Relaxed surfaces of SHf4Se (P4mm)

Miller indices refer to the conventional cell with roughly a = 3.6 Å, c = 9.2 Å. A slab's termination, or an adsorbate's site, needn't be the most stable one. Unless it was free, the lattice is the bulk crystal's, which may come from another functional.

A (001) slab (8 Hf, 2 S and 2 Se atoms, net moment 0.1 μB), relaxed in r2SCAN with the first 5 atoms held:
12
Lattice="3.6503 0 0 0 3.6503 0 0 0 30.7917" pbc="T T F"
Hf 0 0 11.652
Hf 1.825 1.825 13.542
S 0 0 14.286
Se 1.825 1.825 16.505
Hf 0 0 17.45
Se 1.825 1.825 7.432
Hf 0 0 8.466
Hf 1.825 1.825 10.285
Hf 1.825 1.825 19.308
Hf 0 0 20.689
Hf 1.825 1.825 22.538
S 0 0 23.359

A (110) slab (40 Hf, 10 S and 10 Se atoms), relaxed in r2SCAN with the first 12 atoms held:
60
Lattice="5.1623 0 0 0 18.0107 0 0 0 25.3247" pbc="T T F"
Se 2.581 1.345 12.662
Hf 0 2.29 12.662
Hf 2.581 4.152 12.662
Hf 0 5.497 12.662
Hf 2.581 7.387 12.662
S 0 8.131 12.662
Se 2.581 10.35 12.662
Hf 0 11.295 12.662
Hf 2.581 13.158 12.662
Hf 0 14.503 12.662
Hf 2.581 16.392 12.662
S 0 17.136 12.662
Se 2.581 1.502 7.254
Se 2.581 10.507 7.254
Hf 2.581 4.276 7.436
Hf 0 5.458 7.436
Hf 2.581 13.281 7.436
Hf 0 14.464 7.436
S 0 8.038 7.473
S 0 17.043 7.473
Hf 0 2.395 7.592
Hf 0 11.401 7.592
Hf 2.581 7.382 7.701
Hf 2.581 16.387 7.701
Hf 2.581 2.274 10.023
Hf 2.581 11.28 10.023
Se 0 1.378 10.077
Hf 0 4.19 10.082
Hf 2.581 5.467 10.103
Hf 0 7.402 10.082
S 2.581 8.126 10.128
Se 0 10.383 10.077
Hf 0 13.195 10.082
Hf 2.581 14.472 10.103
Hf 0 16.407 10.082
S 2.581 17.132 10.128
Se 0 1.378 15.248
Hf 0 4.19 15.243
Hf 2.581 5.467 15.221
Hf 0 7.402 15.243
S 2.581 8.126 15.197
Se 0 10.383 15.248
Hf 0 13.195 15.243
Hf 2.581 14.472 15.221
Hf 0 16.407 15.243
S 2.581 17.132 15.197
Hf 2.581 2.274 15.302
Hf 2.581 11.28 15.302
Hf 2.581 7.382 17.624
Hf 2.581 16.387 17.624
Hf 0 2.395 17.733
Hf 0 11.401 17.733
Hf 2.581 4.276 17.888
Hf 0 5.458 17.889
S 0 8.038 17.851
Hf 2.581 13.281 17.888
Hf 0 14.464 17.889
S 0 17.043 17.851
Se 2.581 1.502 18.071
Se 2.581 10.507 18.071

A (111) slab (40 Hf, 10 S and 10 Se atoms), relaxed in r2SCAN with the first 24 atoms held:
60
Lattice="5.1623 0 0 0 18.7359 0 0 0 26.7949" pbc="T T F"
Hf 0 3.862 11.125
Hf 2.581 13.23 11.125
Hf 2.581 5.678 11.646
Hf 0 15.046 11.646
S 0 6.394 11.851
S 2.581 15.762 11.851
Se 2.581 8.527 12.463
Se 0 17.895 12.463
Hf 2.581 0.068 12.723
Hf 0 9.436 12.723
Hf 0 1.858 13.236
Hf 2.581 11.226 13.236
Hf 2.581 3.151 13.607
Hf 0 12.519 13.607
Hf 0 4.967 14.127
Hf 2.581 14.335 14.127
S 2.581 5.683 14.332
S 0 15.051 14.332
Se 0 7.816 14.944
Se 2.581 17.184 14.944
Hf 2.581 8.724 15.204
Hf 0 18.092 15.204
Hf 2.581 1.147 15.717
Hf 0 10.515 15.717
Se 0 0.981 7.335
Se 2.581 10.349 7.335
Hf 2.581 1.762 7.914
Hf 0 11.13 7.914
Hf 0 3.567 8.212
Hf 2.581 12.935 8.212
Hf 2.581 4.675 8.606
Hf 0 14.043 8.606
Hf 0 6.413 9.335
S 2.581 7.125 9.345
Hf 2.581 15.781 9.335
S 0 16.493 9.345
Se 0 9.301 9.921
Se 2.581 18.669 9.921
Hf 0 0.803 10.155
Hf 2.581 10.171 10.155
Hf 2.581 2.637 10.764
Hf 0 12.005 10.764
Hf 0 2.394 16.041
Hf 2.581 11.762 16.041
Hf 2.581 4.271 16.638
Hf 0 13.639 16.638
S 0 4.959 16.798
S 2.581 14.327 16.798
Se 2.581 7.136 17.633
Hf 0 8.019 17.589
Se 0 16.504 17.633
Hf 2.581 17.387 17.589
Hf 0 0.42 18.217
Hf 2.581 9.788 18.217
Hf 2.581 1.521 18.62
Hf 0 10.889 18.62
Hf 0 3.381 18.821
Hf 2.581 12.749 18.821
S 2.581 3.995 19.276
S 0 13.363 19.276

A (112) slab (48 Hf, 12 S and 12 Se atoms, net moment 1.1 μB), relaxed in r2SCAN with the first 40 atoms held:
72
Lattice="5.1623 0 0 0 20.7602 0 0 0 31.811" pbc="T T F"
Hf 2.581 0.703 12.449
Hf 2.581 11.083 12.449
Hf 2.581 6.408 12.744
Hf 2.581 16.788 12.744
S 0 7.054 13.114
S 0 17.434 13.114
Hf 0 2.319 13.375
Hf 0 12.699 13.375
Hf 2.581 3.485 14.044
Hf 2.581 13.865 14.044
Se 2.581 8.979 14.218
Se 2.581 19.359 14.218
Hf 0 9.799 14.688
Hf 0 20.179 14.688
Hf 0 5.125 14.983
Hf 0 15.505 14.983
S 2.581 5.771 15.354
S 2.581 16.151 15.354
Hf 2.581 1.035 15.614
Hf 2.581 11.415 15.614
Hf 0 2.202 16.283
Hf 0 12.582 16.283
Se 0 7.696 16.457
Se 0 18.076 16.457
Hf 2.581 8.516 16.927
Hf 2.581 18.896 16.927
Hf 2.581 3.841 17.223
Hf 2.581 14.221 17.223
S 0 4.487 17.593
S 0 14.867 17.593
Hf 0 10.131 17.854
Hf 0 20.511 17.854
Hf 2.581 0.918 18.522
Hf 2.581 11.298 18.522
Se 2.581 6.412 18.697
Se 2.581 16.792 18.697
Hf 0 7.232 19.167
Hf 0 17.612 19.167
Hf 0 2.557 19.462
Hf 0 12.937 19.462
Se 0 13.181 7.485
Hf 2.581 13.84 8.2
Hf 0 15.529 8.902
Hf 2.581 16.523 9.523
Se 2.581 1.528 9.707
Se 2.581 11.597 9.731
Hf 0 12.481 10.212
Hf 0 2.161 10.435
Hf 0 18.028 10.665
S 2.581 18.713 10.85
Hf 2.581 3.859 11.126
Hf 2.581 14.071 11.18
Hf 0 4.843 11.785
Hf 0 15.136 11.815
Se 0 10.275 11.904
Se 0 20.664 11.935
S 2.581 13.612 19.828
S 2.581 3.206 19.863
Hf 2.581 8.799 20.106
Hf 2.581 19.238 20.082
Hf 0 20.34 20.685
Hf 0 9.782 20.778
Se 0 15.51 21.154
Hf 2.581 16.385 21.328
Hf 2.581 11.555 21.391
Hf 2.581 1.221 21.627
S 0 1.937 21.986
S 0 12.046 21.975
Hf 0 17.943 22.371
Hf 2.581 18.945 23.001
Hf 0 20.708 23.605
S 2.581 0.512 24.147

A (101) slab (32 Hf, 8 S and 8 Se atoms), relaxed in r2SCAN with the first 20 atoms held:
48
Lattice="3.6503 0 0 0 19.4341 0 0 0 28.7551" pbc="T T F"
Hf 0 3.723 12.088
Hf 0 13.44 12.088
Se 1.825 8.906 12.219
Se 1.825 18.623 12.219
S 0 6.164 13.077
S 0 15.881 13.077
Hf 1.825 1.791 13.274
Hf 1.825 11.508 13.274
Hf 0 9.097 14.266
Hf 0 18.814 14.266
Hf 1.825 4.789 14.489
Hf 1.825 14.506 14.489
Hf 0 2.352 15.471
Hf 0 12.069 15.471
Se 1.825 7.535 15.602
Se 1.825 17.252 15.602
S 0 4.793 16.46
S 0 14.51 16.46
Hf 1.825 0.42 16.657
Hf 1.825 10.137 16.657
Hf 0 2.521 7.728
Hf 0 12.238 7.728
Se 1.825 0.743 8.716
Hf 0 5.263 8.739
Se 1.825 10.46 8.716
Hf 0 14.98 8.739
S 0 7.536 9.759
S 0 17.253 9.759
Hf 1.825 3.316 9.93
Hf 1.825 13.033 9.93
Hf 0 0.692 10.771
Hf 0 10.41 10.771
Hf 1.825 6.245 11.135
Hf 1.825 15.962 11.135
Hf 0 7.629 17.639
Hf 0 17.346 17.639
Hf 1.825 3.581 17.965
Hf 1.825 13.298 17.965
Hf 0 1.009 18.781
Hf 0 10.726 18.781
Se 1.825 6.244 19.143
Se 1.825 15.961 19.143
S 0 3.451 19.826
S 0 13.168 19.826
Hf 1.825 8.738 19.866
Hf 1.825 18.455 19.866
Hf 1.825 1.959 20.797
Hf 1.825 11.676 20.797

A (203) slab (32 Hf, 8 S and 8 Se atoms, net moment 0.2 μB), relaxed in r2SCAN with the first 23 atoms held:
48
Lattice="3.6503 0 0 0 21.0786 0 0 0 30.1241" pbc="T T F"
Hf 0 1.957 12.179
Hf 0 16.185 12.285
Hf 1.825 14.087 13.146
Se 1.825 0.201 13.247
Hf 1.825 7.26 13.267
Hf 0 11.548 13.738
S 0 18.435 13.654
Hf 0 4.697 13.845
Hf 1.825 2.6 14.706
Se 1.825 9.792 14.807
Hf 1.825 16.851 14.827
S 0 6.948 15.213
Hf 0 0.06 15.298
Hf 0 14.288 15.404
Hf 1.825 12.191 16.265
Hf 1.825 5.363 16.386
Se 1.825 19.383 16.366
S 0 16.539 16.773
Hf 0 9.651 16.857
Hf 0 2.801 16.964
Hf 1.825 0.703 17.825
Se 1.825 7.895 17.926
Hf 1.825 14.954 17.946
Hf 0 15.673 7.775
Se 1.825 13.731 8.548
Hf 0 18.246 9.176
Hf 0 4.146 9.313
Se 1.825 2.272 10.108
Hf 1.825 16.159 10.079
Hf 0 13.545 10.622
S 0 20.297 10.585
Hf 0 6.692 10.711
Se 1.825 11.741 11.63
Hf 1.825 4.631 11.65
Hf 1.825 18.824 11.728
S 0 8.726 12.125
S 0 5.065 18.281
Hf 0 19.146 18.396
Hf 0 12.273 18.465
Hf 1.825 10.16 19.299
Hf 1.825 3.593 19.449
Se 1.825 17.558 19.666
S 0 14.583 19.796
Hf 0 1.068 20.037
Hf 1.825 12.954 20.595
Hf 1.825 19.955 20.722
S 0 3.459 21.339
Hf 1.825 1.737 22.123

A (201) slab (32 Hf, 8 S and 8 Se atoms, net moment 1.5 μB), relaxed in r2SCAN with the first 18 atoms held:
48
Lattice="3.6503 0 0 0 18.3769 0 0 0 28.8696" pbc="T T F"
Hf 0 4.663 11.902
Hf 1.825 15.703 12.278
S 0 7.244 12.426
Se 1.825 0.23 12.866
Hf 0 10.345 13.054
Hf 1.825 2.982 13.424
Hf 0 13.488 13.691
Hf 1.825 6.152 14.067
S 0 16.07 14.214
Se 1.825 9.056 14.655
Hf 0 0.794 14.843
Hf 1.825 11.808 15.213
Hf 0 3.937 15.48
Hf 1.825 14.978 15.855
S 0 6.519 16.003
Se 1.825 17.882 16.444
Hf 0 9.62 16.632
Hf 1.825 2.257 17.002
Se 1.825 10.947 7.372
Hf 0 2.479 7.911
Hf 1.825 13.497 7.938
Hf 0 5.523 8.551
S 0 7.953 8.917
Hf 1.825 16.347 8.93
Se 1.825 0.799 9.058
Hf 0 11.154 9.303
Hf 1.825 3.566 9.865
Hf 0 14.174 10.084
Hf 1.825 6.991 10.541
S 0 16.765 10.726
Se 1.825 9.901 11.034
Hf 0 1.32 11.139
Hf 1.825 12.616 11.62
Hf 0 12.672 17.279
Hf 1.825 5.598 17.67
S 0 15.261 17.81
Se 1.825 8.401 18.21
Hf 0 18.322 18.434
Hf 1.825 11.102 18.843
Hf 0 3.401 18.997
Hf 1.825 14.177 19.532
S 0 6.051 19.598
Hf 0 8.857 20.154
Se 1.825 17.273 20.173
Hf 1.825 1.514 20.322
Hf 1.825 4.699 20.835
Hf 0 11.806 20.962
S 0 14.259 21.295

A (100) slab (32 Hf, 8 S and 8 Se atoms), relaxed in r2SCAN with the first 18 atoms held:
48
Lattice="3.6503 0 0 0 18.0107 0 0 0 29.6013" pbc="T T F"
Hf 0 2.29 12.975
Hf 0 5.497 12.975
S 0 8.131 12.975
Hf 0 11.295 12.975
Hf 0 14.503 12.975
S 0 17.136 12.975
Se 1.825 1.345 14.801
Hf 1.825 4.152 14.801
Hf 1.825 7.387 14.801
Se 1.825 10.35 14.801
Hf 1.825 13.158 14.801
Hf 1.825 16.392 14.801
Hf 0 2.29 16.626
Hf 0 5.497 16.626
S 0 8.131 16.626
Hf 0 11.295 16.626
Hf 0 14.503 16.626
S 0 17.136 16.626
Se 1.825 1.57 7.332
Hf 1.825 4.106 7.751
Hf 1.825 7.338 7.899
Hf 0 2.121 9.247
Hf 0 14.434 9.199
Hf 0 5.696 9.421
S 0 8.415 9.371
Hf 0 11.396 9.385
S 0 16.933 9.36
Hf 1.825 4.071 11.043
Se 1.825 1.288 11.148
Hf 1.825 13.253 11.116
Hf 1.825 16.376 11.09
Hf 1.825 7.595 11.16
Se 1.825 10.458 11.173
Se 1.825 1.453 18.429
Hf 1.825 16.601 18.442
Hf 1.825 4.248 18.486
Hf 1.825 7.371 18.511
Se 1.825 10.293 18.453
Hf 1.825 13.075 18.558
Hf 0 2.392 20.216
S 0 7.929 20.241
Hf 0 14.7 20.18
S 0 17.42 20.23
Hf 0 5.43 20.402
Hf 0 11.125 20.354
Hf 1.825 16.341 21.702
Hf 1.825 13.11 21.85
Se 1.825 10.574 22.27

A (100) slab (32 Hf, 8 S and 8 Se atoms), relaxed in r2SCAN with the first 24 atoms held:
48
Lattice="3.6503 0 0 0 18.0107 0 0 0 27.7762" pbc="T T F"
Hf 0 2.29 11.15
Hf 0 5.497 11.15
S 0 8.131 11.15
Hf 0 11.295 11.15
Hf 0 14.503 11.15
S 0 17.136 11.15
Se 1.825 1.345 12.975
Hf 1.825 4.152 12.975
Hf 1.825 7.387 12.975
Se 1.825 10.35 12.975
Hf 1.825 13.158 12.975
Hf 1.825 16.392 12.975
Hf 0 2.29 14.801
Hf 0 5.497 14.801
S 0 8.131 14.801
Hf 0 11.295 14.801
Hf 0 14.503 14.801
S 0 17.136 14.801
Se 1.825 1.345 16.626
Hf 1.825 4.152 16.626
Hf 1.825 7.387 16.626
Se 1.825 10.35 16.626
Hf 1.825 13.158 16.626
Hf 1.825 16.392 16.626
Hf 0 5.528 7.406
Hf 0 14.533 7.406
S 0 8.02 7.541
S 0 17.025 7.541
Hf 0 2.558 7.573
Hf 0 11.563 7.573
Se 1.825 1.428 9.29
Hf 1.825 4.266 9.297
Hf 1.825 7.434 9.279
Se 1.825 10.433 9.29
Hf 1.825 13.272 9.297
Hf 1.825 16.439 9.279
S 0 8.235 18.263
S 0 17.24 18.263
Hf 0 2.062 18.541
Hf 0 5.58 18.468
Hf 0 11.067 18.541
Hf 0 14.586 18.468
Hf 1.825 7.528 19.856
Hf 1.825 16.534 19.856
Hf 1.825 3.999 20.088
Hf 1.825 13.004 20.088
Se 1.825 1.337 20.474
Se 1.825 10.342 20.474
